Relaxed crystal structures

Cs2TlGaCl6 (Fm-3m), relaxed in r2SCAN+rVV10:
{"group": "Fm-3m", "cell": {"a": 10.702}, "sites": [["Cs", "8c", 0.25, 0.25, 0.25], ["Ga", "4a", 0, 0, 0], ["Tl", "4b", 0.5, 0.5, 0.5], ["Cl", "24e", 0.2215, 0, 0]]}

Cs2TlAsCl6 (Fm-3m), relaxed in r2SCAN+rVV10:
{"group": "Fm-3m", "cell": {"a": 10.872}, "sites": [["Cs", "8c", 0.25, 0.25, 0.25], ["As", "4a", 0, 0, 0], ["Tl", "4b", 0.5, 0.5, 0.5], ["Cl", "24e", 0.2289, 0, 0]]}

Cs2TlSbCl6 (Fm-3m), relaxed in r2SCAN+rVV10:
{"group": "Fm-3m", "cell": {"a": 11.192}, "sites": [["Cs", "8c", 0.25, 0.25, 0.25], ["Sb", "4a", 0, 0, 0], ["Tl", "4b", 0.5, 0.5, 0.5], ["Cl", "24e", 0.2354, 0, 0]]}

Cs2TlBiBr6 (Fm-3m), relaxed in r2SCAN+rVV10:
{"group": "Fm-3m", "cell": {"a": 11.809}, "sites": [["Cs", "8c", 0.25, 0.25, 0.25], ["Bi", "4a", 0, 0, 0], ["Tl", "4b", 0.5, 0.5, 0.5], ["Br", "24e", 0.2401, 0, 0]]}

Cs2ScInI6 (Fm-3m), relaxed in r2SCAN+rVV10:
{"group": "Fm-3m", "cell": {"a": 12.207}, "sites": [["Cs", "8c", 0.25, 0.25, 0.25], ["Sc", "4a", 0, 0, 0], ["In", "4b", 0.5, 0.5, 0.5], ["I", "24e", 0.2355, 0, 0]]}

Cs2TlSbCl6 (R-3), relaxed in r2SCAN+rVV10:
{"group": "R-3", "cell": {"a": 8.097, "c": 18.205}, "sites": [["Sb", "3a", 0, 0, 0], ["Tl", "3b", 0, 0, 0.5], ["Cs", "6c", 0, 0, 0.2504], ["Cl", "18f", 0.2176, 0.301, 0.0825]]}

Cs2TlSbCl6 (C2/m), relaxed in r2SCAN+rVV10:
{"group": "I2/m", "cell": {"a": 8.16, "b": 7.639, "c": 11.106, "beta": 86.25}, "sites": [["Sb", "2a", 0, 0, 0], ["Tl", "2c", 0.5, 0.5, 0], ["Cs", "4i", 0.5003, 0, 0.2572], ["Cl", "4i", 0.0749, 0, 0.2287], ["Cl", "8j", 0.2265, 0.2429, 0.9534]]}
